Relaxed structures: Pt6CuSb

The Cu and Sb atoms of Pt6CuSb were arranged in different patterns on the sites that they share. All patterns used one cell of 16 atoms with 4 of these sites, and the atoms and the lattice relaxed.

Pt6CuSb (I4/mmm), relaxed in r2SCAN:
{"group": "I4/mmm", "cell": {"a": 5.602, "c": 7.902}, "sites": [["Cu", "2a", 0, 0, 0], ["Pt", "4c", 0, 0.5, 0], ["Pt", "8f", 0.25, 0.25, 0.25], ["Sb", "2b", 0, 0, 0.5]]}

Pt6CuSb (I4/mmm), relaxed in PBEsol:
{"group": "I4/mmm", "cell": {"a": 5.573, "c": 7.857}, "sites": [["Cu", "2a", 0, 0, 0], ["Pt", "4c", 0, 0.5, 0], ["Pt", "8f", 0.25, 0.25, 0.25], ["Sb", "2b", 0, 0, 0.5]]}

Pt6CuSb (I4/mmm), relaxed in r2SCAN+SOC:
{"group": "I4/mmm", "cell": {"a": 5.597, "c": 7.908}, "sites": [["Cu", "2a", 0, 0, 0], ["Pt", "4c", 0, 0.5, 0], ["Pt", "8f", 0.25, 0.25, 0.25], ["Sb", "2b", 0, 0, 0.5]]}

Pt6CuSb (P4/mmm), P4/mmm order with 67% unlike pairs, relaxed in r2SCAN:
{"group": "P4/mmm", "cell": {"a": 5.579, "c": 3.974}, "sites": [["Cu", "1a", 0, 0, 0], ["Pt", "2f", 0, 0.5, 0], ["Pt", "4k", 0.2438, 0.2438, 0.5], ["Sb", "1c", 0.5, 0.5, 0]]}

Pt6CuSb (P4/mmm), P4/mmm order with 67% unlike pairs, relaxed in PBEsol:
{"group": "P4/mmm", "cell": {"a": 5.554, "c": 3.947}, "sites": [["Cu", "1a", 0, 0, 0], ["Pt", "2f", 0, 0.5, 0], ["Pt", "4k", 0.2436, 0.2436, 0.5], ["Sb", "1c", 0.5, 0.5, 0]]}

Pt6CuSb (P4/mmm), P4/mmm order with 67% unlike pairs, relaxed in r2SCAN+SOC:
{"group": "P4/mmm", "cell": {"a": 5.58, "c": 3.969}, "sites": [["Cu", "1a", 0, 0, 0], ["Pt", "2f", 0, 0.5, 0], ["Pt", "4k", 0.2437, 0.2437, 0.5], ["Sb", "1c", 0.5, 0.5, 0]]}

Pt6CuSb (P4/mmm), P4/mmm order with 33% unlike pairs, relaxed in r2SCAN:
{"group": "P4/mmm", "cell": {"a": 3.951, "c": 7.943}, "sites": [["Cu", "1a", 0, 0, 0], ["Pt", "1c", 0.5, 0.5, 0], ["Pt", "1d", 0.5, 0.5, 0.5], ["Pt", "4i", 0, 0.5, 0.2373], ["Sb", "1b", 0, 0, 0.5]]}

Pt6CuSb (P4/mmm), P4/mmm order with 33% unlike pairs, relaxed in PBEsol:
{"group": "P4/mmm", "cell": {"a": 3.931, "c": 7.896}, "sites": [["Cu", "1a", 0, 0, 0], ["Pt", "1c", 0.5, 0.5, 0], ["Pt", "1d", 0.5, 0.5, 0.5], ["Pt", "4i", 0, 0.5, 0.2373], ["Sb", "1b", 0, 0, 0.5]]}

Pt6CuSb (P4/mmm), P4/mmm order with 33% unlike pairs, relaxed in r2SCAN+SOC:
{"group": "P4/mmm", "cell": {"a": 3.951, "c": 7.931}, "sites": [["Cu", "1a", 0, 0, 0], ["Pt", "1c", 0.5, 0.5, 0], ["Pt", "1d", 0.5, 0.5, 0.5], ["Pt", "4i", 0, 0.5, 0.2372], ["Sb", "1b", 0, 0, 0.5]]}
